Relaxed structures from a DFT study of these cases:
- the reaction ZnCl2(THF)* + THF(g) → ZnCl2(THF)2* at a top Zn atom (originally bonded to 3 O) on bare wurtzite ZnO(10-10)
- the reaction ZnCl2(THF)2* + 2 H* (on O) → Zn vacancy holding 2 H + ZnCl2(THF)2(g) at a top Zn atom (originally bonded to 3 O) on bare wurtzite ZnO(10-10)
- the reaction Zn* + 2 HCl(g) + 2 THF(g) → Zn vacancy holding 2 H + ZnCl2(THF)2(g) at a top Zn atom (originally bonded to 3 O) on bare wurtzite ZnO(10-10)
- the etch reaction ZnO(s) + 2 HCl(g) + 2 THF(g) → ZnCl2(THF)2(g) + H2O(g) of bulk ZnO (P63mc)
- a top Zn atom (originally bonded to 3 O) carrying 2 Cl and 1 THF (the surface has 2 H on its O atoms) on bare wurtzite ZnO(10-10)
- a top Zn atom (originally bonded to 3 O) carrying 2 Cl and 2 THF (the surface has 2 H on its O atoms) on bare wurtzite ZnO(10-10)

They can include metastable forms and reference structures, such as a clean host or a free molecule. Learned potentials proposed many of the starting structures, and made any amorphous part.

A slab (C8Cl2H18O66Zn64), relaxed in r2SCAN+rVV10 with the first 64 atoms held:
158
Lattice="12.232 0 0 -5.4269 10.9622 0 0 0 30" pbc="T T F"
O 2.527 0.332 6
O 8.643 0.332 6
O 4.228 3.072 6
O 10.344 3.072 6
O -0.187 5.813 6
O 5.929 5.813 6
O 1.514 8.554 6
O 7.63 8.554 6
Zn 0.992 1.289 6.344
Zn 7.108 1.289 6.344
Zn 2.693 4.03 6.344
Zn 8.809 4.03 6.344
Zn -1.722 6.77 6.344
Zn 4.394 6.77 6.344
Zn -0.02 9.511 6.344
Zn 6.096 9.511 6.344
Zn 3.892 1.382 6.815
Zn 10.008 1.382 6.815
Zn -0.522 4.123 6.815
Zn 5.593 4.123 6.815
Zn 1.179 6.863 6.815
Zn 7.295 6.863 6.815
Zn -3.236 9.604 6.815
Zn 2.88 9.604 6.815
O 5.562 0.35 6.964
O 11.678 0.35 6.964
O 1.147 3.091 6.964
O 7.263 3.091 6.964
O 2.848 5.832 6.964
O 8.964 5.832 6.964
O -1.566 8.572 6.964
O 4.55 8.572 6.964
O 3.349 1.715 8.765
O 9.465 1.715 8.765
O -1.066 4.455 8.765
O 5.05 4.455 8.765
O 0.635 7.196 8.765
O 6.751 7.196 8.765
O -3.779 9.936 8.765
O 2.336 9.936 8.765
Zn 6.102 0.01 8.878
Zn 12.218 0.01 8.878
Zn 1.687 2.75 8.878
Zn 7.803 2.75 8.878
Zn 3.389 5.491 8.878
Zn 9.505 5.491 8.878
Zn -1.026 8.231 8.878
Zn 5.09 8.231 8.878
Zn 3.021 0.02 9.675
Zn 9.136 0.02 9.675
Zn 4.722 2.76 9.675
Zn 10.838 2.76 9.675
Zn 0.307 5.501 9.675
Zn 6.423 5.501 9.675
Zn 2.008 8.242 9.675
Zn 8.124 8.242 9.675
O 0.285 1.722 9.758
O 6.401 1.722 9.758
O 1.986 4.463 9.758
O 8.102 4.463 9.758
O -2.428 7.203 9.758
O 3.688 7.203 9.758
O -0.727 9.944 9.758
O 5.389 9.944 9.758
O 8.601 0.355 11.548
O 7.607 8.564 11.543
O 2.501 0.333 11.563
Zn 0.836 1.381 11.635
Zn 6.929 1.394 11.623
O 4.183 3.097 11.555
O 10.303 3.081 11.565
Zn 8.625 4.131 11.629
O -0.213 5.826 11.566
O 5.914 5.83 11.564
Zn -1.898 6.872 11.631
Zn 4.237 6.859 11.635
O 1.487 8.582 11.565
Zn -0.199 9.622 11.629
Zn 5.946 9.597 11.621
Zn 2.505 4.139 11.655
Zn 10.004 1.358 12.444
Zn -0.533 4.115 12.443
Zn 1.179 6.871 12.442
Zn 2.897 9.615 12.445
O 11.667 0.335 12.545
O 5.555 0.361 12.547
Zn 3.872 1.398 12.464
O 7.244 3.083 12.547
Zn 5.567 4.13 12.465
O 8.971 5.815 12.535
Zn 7.31 6.896 12.518
O -1.555 8.564 12.534
O 4.552 8.579 12.546
Zn -3.262 9.572 12.517
O 1.132 3.079 12.575
O 2.847 5.84 12.575
O 9.463 1.699 14.339
O 2.352 9.95 14.34
Zn 0.117 0.02 14.397
O 3.394 1.719 14.372
Zn 7.803 2.773 14.423
O 5.067 4.415 14.375
O -1.104 4.49 14.368
O 0.588 7.217 14.366
O 6.78 7.171 14.357
Zn 5.137 8.107 14.398
O -3.744 9.923 14.357
Zn 0.652 10.961 14.423
Zn 1.702 2.72 14.526
Zn 3.421 5.49 14.527
Zn 9.427 5.516 14.456
Zn -1.084 8.288 14.455
Zn -1.231 2.666 14.939
Zn 0.491 5.389 14.923
Zn 2.165 8.141 14.938
Zn 6.601 5.427 14.963
Zn -2.26 10.858 14.963
H -3.311 7.75 15.169
Zn 9.123 0.031 15.251
O 0.284 1.69 15.327
Zn 4.781 2.725 15.265
O 2.017 4.442 15.303
O 8.123 4.414 15.343
O -2.489 7.24 15.283
O 3.712 7.219 15.327
O -0.677 9.945 15.342
O 5.39 9.942 15.277
O 6.476 1.675 15.369
H 5.642 9.787 16.194
H 9.411 3.081 16.995
H 1.116 9.379 16.972
Zn 6.661 1.556 17.303
H 9.372 5.403 17.374
H -0.975 8.366 17.364
Cl 8.711 0.3 17.483
Cl 4.607 2.808 17.565
H 6.734 4.906 17.726
H -1.722 10.932 17.751
C 9.175 3.358 18.024
C 0.77 9.456 18.004
O 7.738 3.154 18.222
O 0.303 10.828 18.217
C 9.432 4.83 18.301
C -0.423 8.559 18.286
C 7.136 4.414 18.618
C -1.088 10.791 18.632
H 9.691 2.692 18.715
H -0.116 7.608 18.723
H 1.604 9.291 18.686
H -1.82 4.987 18.754
C 8.274 5.205 19.223
H 8.066 6.275 19.236
C -1.267 9.413 19.23
H 4.181 0.654 19.322
H 6.319 4.188 19.299
H -2.315 9.113 19.258
H 8.463 4.872 20.248
H -0.867 9.387 20.247

A slab (C8Cl2H18O66Zn64), relaxed in r2SCAN+rVV10 with the first 64 atoms held:
158
Lattice="12.232 0 0 -5.4269 10.9622 0 0 0 30" pbc="T T F"
O 2.527 0.332 6
O 8.643 0.332 6
O 4.228 3.072 6
O 10.344 3.072 6
O -0.187 5.813 6
O 5.929 5.813 6
O 1.514 8.554 6
O 7.63 8.554 6
Zn 0.992 1.289 6.344
Zn 7.108 1.289 6.344
Zn 2.693 4.03 6.344
Zn 8.809 4.03 6.344
Zn -1.722 6.77 6.344
Zn 4.394 6.77 6.344
Zn -0.02 9.511 6.344
Zn 6.096 9.511 6.344
Zn 3.892 1.382 6.815
Zn 10.008 1.382 6.815
Zn -0.522 4.123 6.815
Zn 5.593 4.123 6.815
Zn 1.179 6.863 6.815
Zn 7.295 6.863 6.815
Zn -3.236 9.604 6.815
Zn 2.88 9.604 6.815
O 5.562 0.35 6.964
O 11.678 0.35 6.964
O 1.147 3.091 6.964
O 7.263 3.091 6.964
O 2.848 5.832 6.964
O 8.964 5.832 6.964
O -1.566 8.572 6.964
O 4.55 8.572 6.964
O 3.349 1.715 8.765
O 9.465 1.715 8.765
O -1.066 4.455 8.765
O 5.05 4.455 8.765
O 0.635 7.196 8.765
O 6.751 7.196 8.765
O -3.779 9.936 8.765
O 2.336 9.936 8.765
Zn 6.102 0.01 8.878
Zn 12.218 0.01 8.878
Zn 1.687 2.75 8.878
Zn 7.803 2.75 8.878
Zn 3.389 5.491 8.878
Zn 9.505 5.491 8.878
Zn -1.026 8.231 8.878
Zn 5.09 8.231 8.878
Zn 3.021 0.02 9.675
Zn 9.136 0.02 9.675
Zn 4.722 2.76 9.675
Zn 10.838 2.76 9.675
Zn 0.307 5.501 9.675
Zn 6.423 5.501 9.675
Zn 2.008 8.242 9.675
Zn 8.124 8.242 9.675
O 0.285 1.722 9.758
O 6.401 1.722 9.758
O 1.986 4.463 9.758
O 8.102 4.463 9.758
O -2.428 7.203 9.758
O 3.688 7.203 9.758
O -0.727 9.944 9.758
O 5.389 9.944 9.758
O 8.6 0.354 11.548
O 7.607 8.562 11.543
O 2.5 0.332 11.562
Zn 0.835 1.381 11.634
Zn 6.929 1.392 11.623
O 4.182 3.098 11.553
O 10.301 3.081 11.564
Zn 8.622 4.13 11.631
O -0.215 5.827 11.566
O 5.915 5.833 11.562
Zn -1.9 6.873 11.633
Zn 4.237 6.86 11.635
O 1.486 8.584 11.565
Zn -0.199 9.623 11.63
Zn 5.946 9.596 11.621
Zn 2.504 4.139 11.655
Zn 10.003 1.358 12.442
Zn -0.535 4.115 12.442
Zn 1.177 6.873 12.44
Zn 2.896 9.616 12.447
O 11.666 0.335 12.543
Zn 3.871 1.398 12.46
Zn 5.568 4.132 12.459
O 8.97 5.814 12.539
Zn 7.31 6.895 12.522
O -1.556 8.565 12.536
O 4.552 8.579 12.546
Zn -3.264 9.571 12.516
O 5.555 0.363 12.553
O 1.13 3.079 12.572
O 7.242 3.08 12.552
O 2.845 5.842 12.571
O 9.456 1.699 14.333
O 2.35 9.953 14.342
Zn 0.116 0.021 14.396
Zn 6.081 0.005 14.432
O 3.389 1.719 14.365
Zn 7.794 2.764 14.429
O 5.067 4.422 14.363
O -1.107 4.49 14.367
O 0.587 7.22 14.366
O 6.783 7.169 14.363
Zn 5.14 8.105 14.398
O -3.745 9.923 14.356
Zn 1.697 2.721 14.526
Zn 3.417 5.49 14.522
Zn 9.425 5.515 14.463
Zn -1.085 8.29 14.457
Zn -1.239 2.665 14.935
Zn 0.486 5.392 14.921
Zn 2.165 8.143 14.935
Zn 6.599 5.425 14.972
Zn -2.26 10.858 14.958
Zn 4.772 2.733 15.249
H -3.311 7.748 15.173
Zn 9.124 0.032 15.255
O 0.278 1.692 15.323
O 2.012 4.445 15.3
O 8.121 4.408 15.345
O -2.488 7.24 15.285
O 3.711 7.218 15.322
O -0.676 9.947 15.347
O 5.391 9.939 15.273
O 6.463 1.68 15.399
H 5.642 9.787 16.191
H 1.1 9.42 17.025
H 8.937 3.32 17.135
Zn 6.595 1.546 17.335
H -0.981 8.382 17.362
Cl 8.725 0.349 17.469
Cl 4.554 2.89 17.529
H 8.963 5.593 17.642
H -1.75 10.96 17.682
C 0.729 9.496 18.049
H 6.611 5.344 18.103
C 8.837 3.495 18.204
O 0.25 10.868 18.247
C -0.468 8.596 18.301
C 8.722 4.991 18.519
O 7.565 2.892 18.614
C -1.16 10.83 18.595
H 9.636 2.997 18.754
H -0.173 7.656 18.768
H 1.548 9.342 18.751
C 7.264 5.167 18.962
H -2.406 9.15 19.171
C -1.36 9.457 19.195
H 4.075 0.7 19.267
H 9.4 5.265 19.329
C 6.948 3.808 19.545
H 5.89 3.564 19.596
H 7.129 5.979 19.676
H -1.013 9.441 20.231
H 7.418 3.667 20.526

A slab (C8Cl2H18O66Zn64), relaxed in r2SCAN+rVV10 with the first 64 atoms held:
158
Lattice="12.232 0 0 -5.4269 10.9622 0 0 0 30" pbc="T T F"
O 2.527 0.332 6
O 8.643 0.332 6
O 4.228 3.072 6
O 10.344 3.072 6
O -0.187 5.813 6
O 5.929 5.813 6
O 1.514 8.554 6
O 7.63 8.554 6
Zn 0.992 1.289 6.344
Zn 7.108 1.289 6.344
Zn 2.693 4.03 6.344
Zn 8.809 4.03 6.344
Zn -1.722 6.77 6.344
Zn 4.394 6.77 6.344
Zn -0.02 9.511 6.344
Zn 6.096 9.511 6.344
Zn 3.892 1.382 6.815
Zn 10.008 1.382 6.815
Zn -0.522 4.123 6.815
Zn 5.593 4.123 6.815
Zn 1.179 6.863 6.815
Zn 7.295 6.863 6.815
Zn -3.236 9.604 6.815
Zn 2.88 9.604 6.815
O 5.562 0.35 6.964
O 11.678 0.35 6.964
O 1.147 3.091 6.964
O 7.263 3.091 6.964
O 2.848 5.832 6.964
O 8.964 5.832 6.964
O -1.566 8.572 6.964
O 4.55 8.572 6.964
O 3.349 1.715 8.765
O 9.465 1.715 8.765
O -1.066 4.455 8.765
O 5.05 4.455 8.765
O 0.635 7.196 8.765
O 6.751 7.196 8.765
O -3.779 9.936 8.765
O 2.336 9.936 8.765
Zn 6.102 0.01 8.878
Zn 12.218 0.01 8.878
Zn 1.687 2.75 8.878
Zn 7.803 2.75 8.878
Zn 3.389 5.491 8.878
Zn 9.505 5.491 8.878
Zn -1.026 8.231 8.878
Zn 5.09 8.231 8.878
Zn 3.021 0.02 9.675
Zn 9.136 0.02 9.675
Zn 4.722 2.76 9.675
Zn 10.838 2.76 9.675
Zn 0.307 5.501 9.675
Zn 6.423 5.501 9.675
Zn 2.008 8.242 9.675
Zn 8.124 8.242 9.675
O 0.285 1.722 9.758
O 6.401 1.722 9.758
O 1.986 4.463 9.758
O 8.102 4.463 9.758
O -2.428 7.203 9.758
O 3.688 7.203 9.758
O -0.727 9.944 9.758
O 5.389 9.944 9.758
O 8.598 0.355 11.545
O 7.607 8.557 11.545
O 2.497 0.329 11.558
Zn 0.836 1.383 11.634
Zn 6.932 1.403 11.625
O 4.185 3.103 11.553
O 10.299 3.088 11.557
Zn 8.616 4.13 11.636
O -0.217 5.829 11.565
O 5.914 5.826 11.567
Zn -1.905 6.87 11.636
Zn 4.239 6.858 11.634
O 1.489 8.583 11.567
Zn -0.197 9.62 11.626
Zn 5.947 9.592 11.62
Zn 2.504 4.14 11.655
Zn 3.869 1.398 12.447
Zn 10.009 1.362 12.426
Zn -0.541 4.118 12.444
Zn 1.178 6.869 12.437
Zn 2.9 9.618 12.444
O 11.668 0.333 12.538
O 5.555 0.363 12.542
Zn 5.564 4.13 12.478
Zn 7.311 6.889 12.522
O -1.556 8.567 12.533
O 4.552 8.577 12.549
Zn -3.265 9.571 12.518
O 1.125 3.084 12.568
O 7.24 3.083 12.571
O 2.848 5.841 12.576
O 8.971 5.809 12.552
O 3.375 1.718 14.339
O 9.456 1.708 14.303
O 2.351 9.96 14.345
Zn 0.121 0.025 14.391
Zn 6.074 0.007 14.412
O 5.068 4.412 14.393
O -1.108 4.492 14.368
O 0.586 7.224 14.361
O 6.78 7.153 14.362
Zn 5.144 8.098 14.398
O -3.741 9.923 14.359
Zn 1.689 2.723 14.522
Zn 7.795 2.76 14.455
Zn 3.42 5.49 14.527
Zn 9.425 5.512 14.483
Zn -1.085 8.3 14.451
Zn -1.252 2.668 14.944
Zn 0.484 5.394 14.917
Zn 2.168 8.139 14.917
Zn 6.614 5.413 14.983
Zn -2.26 10.868 14.962
Zn 9.141 0.04 15.225
H -3.301 7.755 15.18
O 0.269 1.695 15.318
Zn 4.739 2.727 15.269
O 2.011 4.447 15.298
O -2.479 7.245 15.284
O 3.711 7.221 15.327
O 5.395 9.934 15.265
O 6.444 1.677 15.401
O 8.133 4.398 15.385
O -0.673 9.955 15.355
H 5.645 9.795 16.186
H 1.36 9.392 16.844
H -0.584 8.107 17.191
Zn 6.492 1.407 17.313
Cl 8.846 0.578 17.415
Cl 4.358 2.59 17.523
H 7.982 3.859 17.506
H -1.573 10.553 17.723
C 1.04 9.341 17.888
C -0.046 8.303 18.121
O 0.441 10.633 18.229
H 0.366 7.367 18.5
H 1.913 9.216 18.529
C 7.785 3.828 18.581
C -0.949 10.425 18.61
O 7.095 2.579 18.894
H 7.112 4.649 18.851
H 9.798 3.192 18.979
H -1.988 8.585 19.099
C -0.98 8.999 19.112
H 4.233 0.225 19.347
C 9.022 3.798 19.451
H 9.419 4.795 19.638
H 8.112 1.112 19.938
H -0.587 8.942 20.13
C 7.579 2.041 20.151
C 8.501 3.111 20.716
H 6.71 1.83 20.776
H 9.292 2.682 21.33
H 7.937 3.821 21.326
